Relaxed point defects in ZrTi7N8 (Fm-3m)

Each is one defect in a periodic cell, named by the atoms that it adds and removes. Nearby atoms may have rearranged, and its site needn't be the most stable one. Unless it was free, the lattice is the bulk crystal's, which may come from another functional.

F in place of one N atom (FN47Ti42Zr6), relaxed in PBEsol:
96
Lattice="8.5102 -4.2551 4.2551 8.5102 4.2551 -4.2551 -4.2551 4.2551 8.5102" pbc="T T T"
Ti 4.269 2.134 -2.127
Ti 8.497 2.129 -2.124
Ti 6.38 4.236 -2.127
N 8.524 4.273 -2.078
Zr 0.009 0.008 0.004
N 2.18 0.017 0.017
Ti 4.243 0.007 0.014
N 6.33 0.006 0.004
N 10.693 0.001 0
N 14.838 0.002 0.003
N 4.241 2.073 0.018
Ti 6.385 2.13 -0.019
Ti 10.641 2.123 0.016
N 12.767 2.074 0.003
N 8.511 2.179 0
N 6.435 4.257 -0.002
Ti 8.531 4.265 -0.01
Ti 6.38 6.382 0.019
Ti 4.277 -2.128 2.135
Ti 8.488 -2.123 2.127
Ti 2.127 -0.207 2.125
N 4.242 0.017 2.076
Ti 6.387 -0.012 2.138
Ti 10.636 0.017 2.124
N 12.766 0.003 2.071
F 2.13 2.126 2.129
Ti 4.463 2.13 2.126
N 6.414 2.131 2.124
Ti 8.465 2.13 2.125
N 10.638 2.128 2.127
Ti 12.812 2.125 2.13
Ti 10.641 4.239 2.132
Ti 6.385 4.274 2.125
N 8.511 4.255 2.076
Ti 4.269 6.383 2.121
N 6.383 6.384 2.129
N 8.511 0.002 2.182
N 4.241 4.237 2.182
Ti 10.638 -2.13 4.049
Ti 6.379 -2.12 4.243
N 2.073 0.016 4.24
Zr 4.239 0.007 4.248
N 0.014 2.078 4.237
Ti 10.636 2.131 4.238
N 4.242 2.179 4.238
N 2.18 4.238 4.238
Ti 4.243 4.241 4.248
Zr 0.009 4.251 4.247
N 6.33 4.251 4.25
Ti 6.383 6.381 4.242
N 8.524 -2.075 4.273
N 6.435 -0.002 4.257
Ti 8.532 -0.01 4.265
N 10.585 -0.015 4.271
Zr 12.748 -0.008 4.263
Ti 6.387 2.117 4.267
N 8.511 2.073 4.253
N 12.766 2.184 4.252
Zr 8.517 4.257 4.262
N 10.693 4.255 4.255
N 4.254 6.328 4.254
Ti 2.125 6.385 4.268
Ti 2.127 2.131 4.462
N 8.524 -0.018 6.33
N 4.253 4.253 6.326
N 6.353 -2.131 6.386
Ti 8.303 -2.13 6.385
N 4.257 -0.003 6.436
Ti 6.379 0.012 6.375
Ti 10.638 0.206 6.385
Ti -0.013 2.124 6.381
N 2.13 2.126 6.42
Ti 4.277 2.12 6.384
N 6.382 2.14 6.396
Ti 8.488 2.128 6.378
N 10.635 2.164 6.38
Ti -2.13 4.242 6.38
Ti 10.64 4.219 6.387
N -0.001 4.256 6.437
Ti 2.128 4.269 6.385
Ti 6.381 4.291 6.378
N 8.51 4.254 6.438
N 6.385 6.346 6.384
N 2.128 6.381 6.381
Ti 4.245 0.009 8.511
N 6.328 -0.003 8.508
Ti 2.126 2.132 8.475
N 4.255 2.072 8.511
Ti 6.385 2.123 8.546
N -0.002 2.185 8.512
N 8.51 2.181 8.509
Zr 4.262 4.249 8.508
Ti 8.5 4.254 8.501
N 4.255 0.001 10.584
N 2.127 2.115 10.625
N 6.38 2.13 10.601
